Relaxed structures from a DFT study of interstitial H near the interface of amorphous HfO2 on amorphous InGaZnO4

They can include metastable forms and reference structures, such as a clean host or a free molecule. Learned potentials proposed many of the starting structures, and made any amorphous part.

A periodic cell (Ga40HHf80In40O320Zn40, charge -1), relaxed in HSE06:
521
Lattice="11 11 0 -11 11 0 0 0 26.3517" pbc="T T T"
O -4.93 8.431 0.081
O 6.05 8.428 0.119
O -3.08 12.097 0.059
O 7.915 12.075 0.052
In -9.295 9.343 0.241
In 1.73 9.419 0.276
O 4.3 5.806 0.44
O 4.36 16.754 0.418
O -5.813 11.129 0.485
O 5.232 11.106 0.506
Ga 0.835 4.322 0.691
O -7.567 8.315 0.654
O 3.43 8.358 0.696
Ga 0.848 15.358 0.714
In -1.405 2.085 0.931
In -1.364 13.07 0.923
O -0.614 16.628 0.885
O -0.59 5.605 0.959
O 0.26 7.987 0.986
Zn -5.805 13.055 1.028
Zn 5.187 13.051 1.025
O 0.178 18.992 1.129
O -3.352 9.799 1.525
O 7.667 9.803 1.518
Zn -4.012 7.511 1.57
Zn 6.948 7.451 1.556
O -3.818 16.401 1.638
O -3.815 5.438 1.672
In -1.288 9.537 1.838
In -6.144 9.59 1.802
In 4.859 9.585 1.835
O -10.259 10.303 1.875
O 0.754 10.329 1.894
In -9.113 12.045 1.921
In -1.308 20.529 1.876
O 0.722 2.819 1.98
O 1.839 5.341 1.974
Zn -3.74 11.62 2.043
Zn 7.252 11.613 2.042
In 1.922 12.091 1.978
O 0.752 13.867 1.998
O 1.84 16.388 1.981
In 3.587 6.656 2.211
O -7.375 13.165 2.243
Ga -2.011 16.509 2.21
In 3.629 17.641 2.166
Ga -2.017 5.505 2.257
O -2.195 7.46 2.289
O 3.683 13.2 2.31
O -2.254 18.435 2.317
Ga 0.603 6.746 2.366
O -4.418 13.422 2.413
O 6.607 13.433 2.38
Ga 0.642 17.783 2.464
O -1.768 14.682 2.648
O -1.777 3.67 2.666
O -1.754 11.888 2.681
O 9.243 11.879 2.685
O 5.345 7.75 2.779
O -5.643 7.766 2.754
O -7.783 10.451 2.825
Zn 2.945 3.818 2.889
O 3.216 10.447 2.864
Zn 2.951 14.843 2.913
Zn -4.827 15.237 2.87
Zn 6.172 15.229 2.868
O 1.916 7.814 3.09
O 1.985 18.838 3.107
O -5.143 10.85 3.403
O 5.87 10.853 3.416
O 4.505 4.916 3.473
O 4.52 15.949 3.472
O -0.539 5.947 3.638
Ga -9.346 9.627 3.571
Ga 1.625 9.611 3.567
O -0.538 16.946 3.636
Zn -6.757 11.938 3.723
In 0.1 3.863 3.786
Zn 4.257 11.931 3.758
Zn -2.866 13.47 3.834
Zn 8.131 13.454 3.841
In 0.095 14.87 3.8
O -0.715 9.304 3.911
O -0.737 20.291 3.935
O -9.777 11.598 4.11
O 1.219 11.631 4.122
O -3.333 5.979 4.513
In -1.879 7.602 4.508
O -3.356 16.974 4.53
In -1.909 18.59 4.516
O 1.988 4.012 4.587
In -0.811 11.375 4.594
In 10.193 11.37 4.599
O 1.988 15.051 4.597
In -5.212 7.167 4.708
In 5.777 7.17 4.73
Ga -4.157 10.368 4.846
O 3.66 6.853 4.943
Ga 6.85 10.368 4.861
O -3.726 8.632 4.973
O 7.264 8.631 5.002
O 3.682 17.866 4.962
O -4.21 14.253 5.08
O 6.783 14.258 5.07
O -0.771 2.637 5.197
O -2.821 11.65 5.249
O -0.786 13.649 5.2
O 8.181 11.655 5.257
O -8.944 9.433 5.432
O 2.036 9.424 5.425
O -7.256 12.685 5.422
O 3.741 12.69 5.447
In 3.619 4.851 5.542
In 3.63 15.87 5.553
Ga -3.739 4.818 5.886
Ga -3.753 15.814 5.9
Ga -7.996 8.039 6.149
Ga 2.989 8.028 6.136
In -8.985 11.613 6.095
In 2.009 11.612 6.099
Zn -5.563 13.15 6.077
Zn 5.434 13.16 6.089
O -5.357 5.629 6.297
O 5.624 5.622 6.305
O -5.017 11.074 6.336
O 5.98 11.078 6.341
O -1.096 7.5 6.464
O -0.05 10.739 6.501
O -1.097 18.492 6.462
O -0.044 21.736 6.504
O -6.258 8.485 6.749
O 4.732 8.477 6.73
Zn 0.371 8.791 6.76
Zn 0.371 19.786 6.754
Ga -0.362 3.044 6.942
Ga -0.369 14.046 6.947
Ga -3.266 11.965 7.09
Ga 7.738 11.969 7.096
O 0.062 4.758 7.438
O -2.679 4.896 7.399
O 1.807 7.429 7.389
O 0.061 15.758 7.443
O -2.684 15.896 7.407
O 1.808 18.43 7.386
Ga 4.867 10.146 7.476
Ga -6.128 10.155 7.484
O 0.996 1.913 7.607
O 3.286 4.514 7.562
Ga -1.245 6.089 7.585
O 0.991 12.915 7.609
O 3.293 15.521 7.566
Ga -1.248 17.087 7.588
Zn -5.447 6.972 7.724
Zn 5.541 6.972 7.727
O -7.873 10.712 7.71
O 3.12 10.697 7.704
O -4.533 13.226 7.727
O 6.473 13.232 7.727
O -1.806 2.167 7.77
O -1.812 13.165 7.77
Zn 1.736 5.609 8.09
O -2.553 10.591 8.09
O 8.448 10.593 8.095
Zn 1.736 16.611 8.09
In -0.615 11.38 8.436
In 10.389 11.379 8.437
O -3.822 7.289 8.701
O 7.17 7.288 8.697
O 0.581 9.53 8.842
O 0.585 20.53 8.843
In -3.201 3.456 8.927
In -3.205 14.452 8.929
O 5.734 10.404 9.047
O -5.261 10.411 9.054
Zn 2.026 2.26 9.163
Zn 2.029 13.261 9.16
Ga 4.196 4.537 9.251
O 4.497 6.437 9.259
O -0.768 6.662 9.331
In -3.455 9.197 9.277
In 7.544 9.194 9.275
Ga -8.638 9.995 9.26
Ga 2.359 9.99 9.259
Ga 4.2 15.539 9.256
O 4.504 17.44 9.259
O -0.767 17.665 9.332
Zn -5.5 12.393 9.458
Zn 5.503 12.388 9.455
O 3.932 13.688 9.546
O -7.072 13.689 9.551
O -7.381 8.906 10.019
O 3.616 8.902 10.02
O -4.903 15.483 9.993
O 6.101 15.485 9.996
O 2.388 5.393 10.107
Ga -0.117 8.32 10.065
O 2.393 16.396 10.107
Ga -0.113 19.321 10.068
O -8.854 11.468 10.281
O 2.146 11.467 10.277
O -3.828 12.963 10.301
O 7.174 12.963 10.296
O -0.914 11.904 10.397
O 10.088 11.903 10.397
In 6.312 6.597 10.549
Ga 3.144 7.13 10.544
Ga 3.148 18.134 10.542
O -2.003 3.96 10.613
In -4.684 6.6 10.55
O -1.738 9.012 10.603
O -2 14.96 10.608
O -1.737 20.01 10.601
Ga -1.392 5.686 10.787
Ga -1.391 16.686 10.785
O 1.348 2.755 10.944
O 1.354 13.755 10.941
O 1.375 7.89 11.066
O -4.531 8.772 11.089
O 6.468 8.768 11.086
Ga -6.095 9.841 11.108
Ga 4.904 9.836 11.107
O 1.379 18.89 11.068
O -5.977 11.67 11.302
O 5.023 11.665 11.297
In -2.672 11.681 11.381
In 8.328 11.682 11.376
Ga 1.692 4.408 11.631
O -2.839 6.433 11.614
Zn -10.358 11.612 11.556
Zn 0.643 11.613 11.552
In -7.627 12.848 11.571
In 3.378 12.848 11.565
Ga 1.695 15.408 11.629
O -2.841 17.43 11.611
Zn -4.229 14.359 11.702
Zn 6.781 14.366 11.699
O -0.013 5.209 11.901
O -6.466 6.733 11.867
O 4.53 6.728 11.866
O -0.01 16.21 11.898
O 3.48 14.918 12.15
O 3.471 3.916 12.159
In -1.136 3.244 12.477
In -2.424 8.45 12.542
In -1.14 14.246 12.473
In -2.422 19.448 12.539
O 0.285 9.95 12.559
O 0.283 20.945 12.558
O -6.763 9.422 12.794
O 4.241 9.419 12.795
Ga 4.449 5.225 12.889
O -3.063 13.176 12.899
O 7.938 13.176 12.896
Ga 4.452 16.227 12.887
Ga 1.041 8.322 12.952
O -2.933 10.507 13.01
O 8.059 10.505 13.004
Ga 1.045 19.321 12.955
O -4.831 15.528 13.145
O 6.174 15.533 13.146
O -0.222 1.565 13.187
O -0.222 12.57 13.182
O -8.366 12.022 13.317
O 2.638 12.025 13.312
O -0.62 18.484 13.349
O 1.999 6.701 13.441
O -0.623 7.486 13.351
O 2.002 17.701 13.447
Zn -5.473 8.278 13.51
Zn 5.535 8.286 13.519
O 1.15 3.916 13.59
O 1.16 14.921 13.582
Zn -3.251 5.8 13.719
Zn -3.256 16.795 13.708
O -3.773 7.638 13.834
O 7.232 7.636 13.833
O -1.617 4.612 13.986
Zn -0.7 10.728 13.959
Zn 10.298 10.723 13.958
O -1.613 15.614 13.981
Hf 0.219 5.73 14.126
Zn 3.262 10.331 14.144
Hf 0.221 16.728 14.124
Zn -7.734 10.33 14.152
Hf 1.433 2.124 14.468
Hf 1.432 13.128 14.46
Hf -3.57 11.973 14.632
Hf 7.422 11.966 14.624
O 4.253 5.526 14.714
O 1.845 8.862 14.731
O 4.255 16.525 14.712
O 1.845 19.859 14.736
O -5.34 13.264 15.089
O 5.656 13.26 15.071
Hf 2.982 7.151 15.261
O -6.288 8.215 15.336
O 4.715 8.214 15.34
Hf 2.982 18.148 15.268
O -2.02 10.897 15.377
O 8.97 10.886 15.37
Hf -5.342 15.242 15.41
Hf 5.662 15.238 15.394
O -10.328 11.315 15.506
O 0.68 11.324 15.503
O -3.659 16.186 15.65
O -3.66 5.19 15.667
O -4.901 10.833 15.727
O 6.093 10.83 15.722
O -2.554 13.361 15.713
O 8.436 13.353 15.713
O 1.64 5.677 15.809
O -8.119 13.62 15.845
O 2.88 13.629 15.833
O 1.642 16.669 15.818
O 0.097 2.783 15.929
O -0.804 6.006 15.909
O 0.102 13.804 15.923
O -0.803 17.012 15.906
O 3.348 10.748 16.049
O -7.65 10.749 16.056
Hf -1.815 4.265 16.194
Hf -1.823 15.276 16.192
Hf -6.463 12.261 16.539
Hf 4.518 12.27 16.523
Hf -0.998 1.152 16.565
Hf -0.984 12.165 16.571
Hf -9.687 9.738 16.719
Hf 1.315 9.737 16.715
Hf -5.15 9.036 16.786
Hf 5.844 9.041 16.793
O -3.487 8.021 16.927
O 7.512 8.039 16.936
O 2.402 7.858 17.127
O -0.189 8.252 17.113
O 2.398 18.861 17.134
O -0.196 19.261 17.122
O -5.607 15.297 17.345
O 5.381 15.28 17.326
Hf 0.598 6.405 17.436
Hf 0.587 17.41 17.439
Hf 1.768 3.342 17.482
Hf 1.759 14.357 17.467
O -0.116 4.325 17.644
O -0.13 15.336 17.658
O -0.504 10.595 17.787
O 10.489 10.601 17.799
O -5.903 7.415 17.918
O 5.095 7.411 17.924
O -2.692 4.609 17.955
O -5.13 12.484 18.047
O 5.836 12.465 18.039
O -2.703 15.615 17.951
Hf -4.25 6.103 18.145
Hf -1.952 8.739 18.125
Hf -1.959 19.747 18.133
Hf -4.265 17.105 18.176
O -1.664 1.959 18.29
O 2.273 10.255 18.346
O -1.681 12.947 18.291
O -7.514 13.279 18.259
O 3.463 13.294 18.251
O -8.741 10.264 18.354
O 2.104 5.139 18.535
O -5.901 9.934 18.509
O 5.103 9.916 18.531
O -3.045 10.372 18.534
O 7.953 10.39 18.542
O 2.089 16.155 18.543
O 1.024 12.965 18.608
O 1.048 1.978 18.665
Hf -7.454 8.508 19.02
Hf 3.542 8.496 19.028
Hf 5.206 14.212 19.145
O -2.877 7.176 19.198
Hf -5.771 14.219 19.173
O -2.882 18.193 19.214
Hf -1.164 3.744 19.298
O -0.424 6.121 19.298
Hf -1.181 14.731 19.298
O -0.415 17.175 19.308
Hf -1.298 11.371 19.638
Hf 9.671 11.382 19.638
O -5.157 5.283 19.687
O 1.665 7.759 19.675
Hf -4.675 11.25 19.739
Hf -8.418 11.843 19.685
Hf 2.534 11.838 19.681
O -5.165 16.294 19.715
O 1.673 18.786 19.698
Hf 6.294 11.247 19.752
O -0.999 8.991 19.929
O -1.016 20.014 19.953
O -4.15 13.544 20.195
O 6.82 13.49 20.169
Hf 1.368 5.756 20.356
O -6.42 12.282 20.369
O 4.537 12.268 20.365
Hf 1.362 16.772 20.364
O -2.359 4.736 20.537
O -2.362 15.761 20.517
O -7.981 9.935 20.613
O 2.975 9.914 20.629
O -10.465 11.172 20.614
O 0.573 11.155 20.57
O -1.281 2.161 20.734
O 0.42 4.013 20.709
O -6.73 7.603 20.659
O 4.247 7.591 20.67
O -1.232 13.148 20.71
O 0.394 15.05 20.717
O -6.814 14.825 20.815
O 4.162 14.841 20.774
Hf -1.755 6.644 20.9
O -2.895 11.178 20.887
O 8.093 11.154 20.905
Hf -1.756 17.665 20.913
Hf 0.815 9.122 21.039
Hf 0.795 20.129 21.037
O -4.99 9.916 21.429
O -8.704 12.987 21.388
O 2.251 13.025 21.364
O 5.965 9.931 21.456
Hf 4.625 5.735 21.622
Hf 4.669 16.724 21.582
Hf -3.501 3.538 21.733
O 0.137 7 21.704
O 0.145 18.033 21.738
Hf -3.49 14.607 21.764
Hf 0.395 2.194 21.852
O -3.05 7.83 21.86
Hf 0.373 13.244 21.909
O -3.082 18.821 21.877
O 2.513 5.894 21.965
O 2.537 16.946 21.966
Hf -6.791 9.239 22.249
O -4.483 5.229 22.262
Hf 4.151 9.24 22.293
Hf -6.861 13.339 22.343
Hf 4.103 13.346 22.309
O -4.528 16.243 22.305
O -0.92 9.699 22.449
Hf -3.05 9.784 22.368
Hf 7.88 9.773 22.387
O 2.068 8.64 22.623
O 2.081 19.695 22.594
O -0.939 20.549 22.561
O -6.908 11.235 22.842
O -2.095 16.598 22.84
O -2.04 5.627 22.866
O 4 11.252 22.865
O -4.808 13.445 22.922
O 6.138 13.441 22.886
O -5.882 7.416 23.086
O 5.058 7.409 23.101
O -2.194 13.847 23.14
O -2.299 2.847 23.201
O 4.127 4.286 23.242
O 4.154 15.322 23.183
O 0.606 0.78 23.446
Hf 1.529 17.972 23.434
O 0.388 3.329 23.512
Hf 1.409 6.896 23.451
O 0.628 11.841 23.473
O 0.425 14.431 23.529
Hf -3.749 6.732 23.553
Hf -3.785 17.743 23.583
O -2.435 11.104 24.023
O 8.491 11.111 24.007
O -3.663 8.77 24.111
O 7.217 8.786 24.108
Hf -1.315 4.357 24.316
O -7.765 13.076 24.286
O 3.253 13.184 24.253
Hf -1.293 15.411 24.292
O 0.117 8.265 24.42
Hf -0.507 10.326 24.351
Hf 10.381 10.399 24.364
O -7.023 9.284 24.492
O 4.013 9.332 24.523
Hf -3.547 12.912 24.49
O -4.843 11.311 24.589
O 6.098 11.345 24.597
Hf 7.318 12.99 24.56
O 0.078 17.037 24.569
O 0.132 5.796 24.716
O 2.906 6.416 24.694
O 2.955 17.373 24.675
O -5.133 5.852 24.868
O 5.855 5.896 24.915
Hf -6.849 11.247 24.877
Hf 4.114 11.308 24.903
O 0.614 19.636 24.892
Hf 1.199 2.027 24.993
H 1.466 9.94 25.006
Hf 1.215 13.072 25.047
Hf 3.982 15.371 25.147
Hf 3.945 4.423 25.208
O -2.517 17.403 25.238
O -2.56 6.33 25.263
Hf -6.421 7.439 25.307
Hf 4.54 7.473 25.326
O -2.84 14.637 25.409
O -2.817 3.622 25.525
Hf -0.884 7.226 25.804
Hf -3.669 10.029 25.782
Hf 7.262 10.037 25.789
O 5.513 14.092 25.764
Hf -0.853 18.281 25.849
O -0.179 0.749 25.921
O -0.309 3.281 25.938
O -0.184 11.801 25.923
O -5.559 14.185 25.852
O -0.31 14.347 25.944
O -1.712 20.243 25.878
O 2.218 3.678 25.991
O -1.645 9.299 25.959
O 2.218 14.772 25.974
O -8.602 11.376 26.133
Zn -4.163 4.835 26.218
Zn -4.208 15.754 26.204
O 2.511 11.748 26.27
